Relaxed structures from a DFT study of BCl3 adsorbed on bare Ni(111)

They can include metastable forms and reference structures, such as a clean host or a free molecule. Learned potentials proposed many of the starting structures, and made any amorphous part.

A slab (BCl3Ni64, net moment 49.3 μB), relaxed in r2SCAN+rVV10 with the first 32 atoms held:
68
Lattice="9.8011 0 0 -4.9006 8.488 0 0 0 27" pbc="T T F"
Ni 0 1.415 5
Ni 2.45 1.415 5
Ni 4.901 1.415 5
Ni 7.351 1.415 5
Ni -1.225 3.537 5
Ni 1.225 3.537 5
Ni 3.675 3.537 5
Ni 6.126 3.537 5
Ni -2.45 5.659 5
Ni 0 5.659 5
Ni 2.45 5.659 5
Ni 4.901 5.659 5
Ni -3.675 7.781 5
Ni -1.225 7.781 5
Ni 1.225 7.781 5
Ni 3.675 7.781 5
Ni 1.225 0.707 7.001
Ni 3.675 0.707 7.001
Ni 6.126 0.707 7.001
Ni 8.576 0.707 7.001
Ni 0 2.829 7.001
Ni 2.45 2.829 7.001
Ni 4.901 2.829 7.001
Ni 7.351 2.829 7.001
Ni -1.225 4.951 7.001
Ni 1.225 4.951 7.001
Ni 3.675 4.951 7.001
Ni 6.126 4.951 7.001
Ni -2.45 7.073 7.001
Ni 0 7.073 7.001
Ni 2.45 7.073 7.001
Ni 4.901 7.073 7.001
Ni 0.012 0.005 9.004
Ni -1.207 2.125 8.997
Ni 1.229 2.12 8.982
Ni 3.685 2.117 8.986
Ni 6.143 2.13 9.011
Ni -2.41 4.216 9.016
Ni 0.009 4.239 9.02
Ni 2.446 4.228 9.015
Ni 4.926 4.232 9.002
Ni 1.219 6.349 9.012
Ni -3.67 6.361 8.956
Ni -1.211 6.355 8.975
Ni 3.686 6.354 8.98
Ni -2.442 8.481 8.983
Ni 0.009 8.479 8.989
Ni 2.462 8.486 8.981
Ni -2.466 5.667 10.915
Ni 0.022 1.34 10.981
Ni 2.503 1.385 10.957
Ni 4.92 1.403 10.976
Ni 7.346 1.375 10.956
Ni 1.299 3.534 11.013
Ni 3.705 3.525 10.969
Ni 2.477 5.656 10.978
Ni 4.9 5.664 10.957
Ni -3.656 7.751 10.954
Ni -1.211 7.792 10.964
Ni 1.25 7.781 10.969
Ni 3.683 7.751 10.965
Ni 6.131 3.528 11.089
Ni -1.23 3.562 11.109
Ni 0.018 5.696 11.066
B -1.986 4.842 12.564
Cl 0.145 2.636 12.78
Cl -0.731 5.76 13.539
Cl 6.588 3.93 13.569

A slab (BCl3Ni64, net moment 39.3 μB), relaxed in rev-vdW-DF2 with the first 32 atoms held:
68
Lattice="9.8913 0 0 -4.9457 8.5661 0 0 0 27.2484" pbc="T T F"
Ni 0 1.428 5.046
Ni 2.472 1.428 5.046
Ni 4.946 1.428 5.046
Ni 7.419 1.428 5.046
Ni -1.236 3.57 5.046
Ni 1.236 3.57 5.046
Ni 3.709 3.57 5.046
Ni 6.182 3.57 5.046
Ni -2.473 5.711 5.046
Ni 0 5.711 5.046
Ni 2.473 5.711 5.046
Ni 4.946 5.711 5.046
Ni -3.709 7.853 5.046
Ni -1.236 7.853 5.046
Ni 1.236 7.853 5.046
Ni 3.709 7.853 5.046
Ni 1.236 0.714 7.065
Ni 3.709 0.714 7.065
Ni 6.182 0.714 7.065
Ni 8.655 0.714 7.065
Ni 0 2.855 7.065
Ni 2.472 2.855 7.065
Ni 4.946 2.855 7.065
Ni 7.419 2.855 7.065
Ni -1.236 4.997 7.065
Ni 1.236 4.997 7.065
Ni 3.709 4.997 7.065
Ni 6.182 4.997 7.065
Ni -2.473 7.138 7.065
Ni 0 7.138 7.065
Ni 2.473 7.138 7.065
Ni 4.946 7.138 7.065
Ni -1.232 2.143 9.064
Ni 1.239 2.138 9.07
Ni 3.714 2.136 9.067
Ni 6.188 2.138 9.069
Ni -2.465 4.296 9.085
Ni 0.002 4.295 9.085
Ni 2.475 4.281 9.067
Ni 4.952 4.281 9.067
Ni -3.691 6.417 9.085
Ni 1.227 6.416 9.085
Ni 3.713 6.423 9.069
Ni -4.939 8.562 9.063
Ni -2.458 8.554 9.085
Ni -0.008 8.553 9.084
Ni 2.474 8.561 9.064
Ni -1.232 6.422 9.16
Ni -1.23 3.527 11.043
Ni -3.741 7.87 11.042
Ni 1.276 7.868 11.042
Ni 0.001 1.423 11.065
Ni 2.469 1.442 11.053
Ni 4.961 1.442 11.053
Ni 7.428 1.422 11.066
Ni 1.255 3.549 11.054
Ni 6.177 3.549 11.053
Ni 3.716 3.565 11.065
Ni 2.499 5.705 11.054
Ni 4.931 5.706 11.053
Ni 3.713 7.853 11.065
Ni -2.489 5.695 11.203
Ni 0.027 5.695 11.203
Ni -1.231 7.874 11.203
B -1.236 6.424 12.831
Cl -2.775 5.537 13.496
Cl 0.302 5.536 13.498
Cl -1.237 8.2 13.496

A slab (BCl3Ni64, net moment 39.4 μB), relaxed in vdW-DF2 with the first 32 atoms held:
68
Lattice="10.2343 0 0 -5.1172 8.8632 0 0 0 28.1934" pbc="T T F"
Ni 0 1.478 5.221
Ni 2.558 1.478 5.221
Ni 5.118 1.478 5.221
Ni 7.676 1.478 5.221
Ni -1.279 3.693 5.221
Ni 1.279 3.693 5.221
Ni 3.837 3.693 5.221
Ni 6.397 3.693 5.221
Ni -2.558 5.909 5.221
Ni 0 5.909 5.221
Ni 2.558 5.909 5.221
Ni 5.118 5.909 5.221
Ni -3.837 8.125 5.221
Ni -1.279 8.125 5.221
Ni 1.279 8.125 5.221
Ni 3.837 8.125 5.221
Ni 1.279 0.738 7.31
Ni 3.837 0.738 7.31
Ni 6.397 0.738 7.31
Ni 8.955 0.738 7.31
Ni 0 2.954 7.31
Ni 2.558 2.954 7.31
Ni 5.118 2.954 7.31
Ni 7.676 2.954 7.31
Ni -1.279 5.17 7.31
Ni 1.279 5.17 7.31
Ni 3.837 5.17 7.31
Ni 6.397 5.17 7.31
Ni -2.558 7.386 7.31
Ni 0 7.386 7.31
Ni 2.558 7.386 7.31
Ni 5.118 7.386 7.31
Ni -1.279 2.223 9.383
Ni 1.281 2.212 9.387
Ni 3.838 2.207 9.384
Ni 6.396 2.211 9.387
Ni 2.556 4.426 9.381
Ni 5.12 4.426 9.38
Ni -2.556 4.451 9.42
Ni -0.001 4.451 9.421
Ni -3.828 6.644 9.389
Ni -1.279 6.645 9.443
Ni 1.269 6.644 9.389
Ni 3.838 6.651 9.374
Ni -5.111 8.862 9.383
Ni -2.546 8.851 9.396
Ni -0.014 8.851 9.395
Ni 2.554 8.862 9.383
Ni 3.837 3.68 11.449
Ni 6.379 3.666 11.449
Ni 2.587 5.895 11.423
Ni 5.084 5.895 11.422
Ni -3.865 8.148 11.43
Ni 1.3 8.147 11.427
Ni 3.836 8.126 11.446
Ni -0.007 1.478 11.454
Ni 2.56 1.468 11.455
Ni 5.113 1.469 11.452
Ni 7.678 1.478 11.455
Ni -1.281 3.667 11.451
Ni 1.294 3.665 11.45
Ni -2.605 5.89 11.544
Ni 0.044 5.89 11.547
Ni -1.279 8.111 11.606
B -1.289 7.62 13.608
Cl -2.828 6.516 13.947
Cl 0.248 6.514 13.953
Cl 3.827 0.28 14.609

A slab (BCl3Ni64, net moment 38.8 μB), relaxed in rev-vdW-DF2 with the first 32 atoms held:
68
Lattice="9.8913 0 0 -4.9457 8.5661 0 0 0 27.2484" pbc="T T F"
Ni 0 1.428 5.046
Ni 2.472 1.428 5.046
Ni 4.946 1.428 5.046
Ni 7.419 1.428 5.046
Ni -1.236 3.57 5.046
Ni 1.236 3.57 5.046
Ni 3.709 3.57 5.046
Ni 6.182 3.57 5.046
Ni -2.473 5.711 5.046
Ni 0 5.711 5.046
Ni 2.473 5.711 5.046
Ni 4.946 5.711 5.046
Ni -3.709 7.853 5.046
Ni -1.236 7.853 5.046
Ni 1.236 7.853 5.046
Ni 3.709 7.853 5.046
Ni 1.236 0.714 7.065
Ni 3.709 0.714 7.065
Ni 6.182 0.714 7.065
Ni 8.655 0.714 7.065
Ni 0 2.855 7.065
Ni 2.472 2.855 7.065
Ni 4.946 2.855 7.065
Ni 7.419 2.855 7.065
Ni -1.236 4.997 7.065
Ni 1.236 4.997 7.065
Ni 3.709 4.997 7.065
Ni 6.182 4.997 7.065
Ni -2.473 7.138 7.065
Ni 0 7.138 7.065
Ni 2.473 7.138 7.065
Ni 4.946 7.138 7.065
Ni -1.229 2.134 9.067
Ni 1.241 2.135 9.068
Ni 3.712 2.132 9.069
Ni 6.189 2.148 9.093
Ni 0.003 4.299 9.092
Ni 2.479 4.281 9.067
Ni 4.958 4.271 9.079
Ni 7.419 4.272 9.076
Ni -3.705 6.424 9.068
Ni -1.227 6.425 9.075
Ni 1.238 6.424 9.084
Ni 3.711 6.424 9.058
Ni -2.465 8.543 9.12
Ni -4.928 8.554 9.091
Ni 0.004 8.56 9.079
Ni 2.464 8.555 9.091
Ni 0.006 1.426 11.068
Ni 2.468 1.438 11.067
Ni 7.442 1.431 11.065
Ni 4.945 1.455 11.051
Ni -1.216 3.538 11.06
Ni 1.249 3.549 11.066
Ni 3.697 3.556 11.064
Ni -2.482 5.681 11.062
Ni 0.004 5.653 11.12
Ni 2.51 5.685 11.051
Ni 4.936 5.69 11.072
Ni 3.715 7.845 11.054
Ni -1.251 7.872 11.108
Ni 1.289 7.874 11.121
Ni 6.188 3.562 11.174
Ni -3.72 7.852 11.175
B 6.166 5.546 12.609
Cl 0.028 7.124 12.851
Cl -3.722 7.154 13.54
Cl 6.205 4.074 13.688

A slab (BCl3Ni64, net moment 39.3 μB), relaxed in vdW-DF2 with the first 32 atoms held:
68
Lattice="10.2343 0 0 -5.1172 8.8632 0 0 0 28.1934" pbc="T T F"
Ni 0 1.478 5.221
Ni 2.558 1.478 5.221
Ni 5.118 1.478 5.221
Ni 7.676 1.478 5.221
Ni -1.279 3.693 5.221
Ni 1.279 3.693 5.221
Ni 3.837 3.693 5.221
Ni 6.397 3.693 5.221
Ni -2.558 5.909 5.221
Ni 0 5.909 5.221
Ni 2.558 5.909 5.221
Ni 5.118 5.909 5.221
Ni -3.837 8.125 5.221
Ni -1.279 8.125 5.221
Ni 1.279 8.125 5.221
Ni 3.837 8.125 5.221
Ni 1.279 0.738 7.31
Ni 3.837 0.738 7.31
Ni 6.397 0.738 7.31
Ni 8.955 0.738 7.31
Ni 0 2.954 7.31
Ni 2.558 2.954 7.31
Ni 5.118 2.954 7.31
Ni 7.676 2.954 7.31
Ni -1.279 5.17 7.31
Ni 1.279 5.17 7.31
Ni 3.837 5.17 7.31
Ni 6.397 5.17 7.31
Ni -2.558 7.386 7.31
Ni 0 7.386 7.31
Ni 2.558 7.386 7.31
Ni 5.118 7.386 7.31
Ni 1.28 2.214 9.376
Ni 3.84 2.212 9.377
Ni 6.4 2.22 9.39
Ni 8.955 2.214 9.375
Ni -2.557 4.434 9.385
Ni 2.56 4.434 9.378
Ni 5.123 4.433 9.387
Ni 0 4.459 9.415
Ni -3.836 6.646 9.396
Ni -1.281 6.644 9.408
Ni 1.276 6.648 9.404
Ni 3.846 6.644 9.383
Ni -2.548 8.842 9.436
Ni 2.542 8.846 9.412
Ni -5.105 8.857 9.396
Ni 0 8.852 9.392
Ni -0.004 1.494 11.443
Ni 2.551 1.508 11.445
Ni 5.112 1.513 11.423
Ni 7.696 1.484 11.446
Ni -1.273 3.67 11.44
Ni 1.289 3.68 11.449
Ni 3.827 3.689 11.444
Ni 2.611 5.881 11.431
Ni 3.841 8.123 11.432
Ni 6.398 3.662 11.479
Ni -0.01 5.839 11.516
Ni -2.617 5.884 11.51
Ni 5.129 5.895 11.528
Ni -3.855 8.167 11.53
Ni -1.311 8.161 11.49
Ni 1.341 8.155 11.513
B 6.361 5.896 13.151
Cl 0.026 7.375 13.334
Cl -3.878 7.52 14.071
Cl 6.414 4.465 14.281
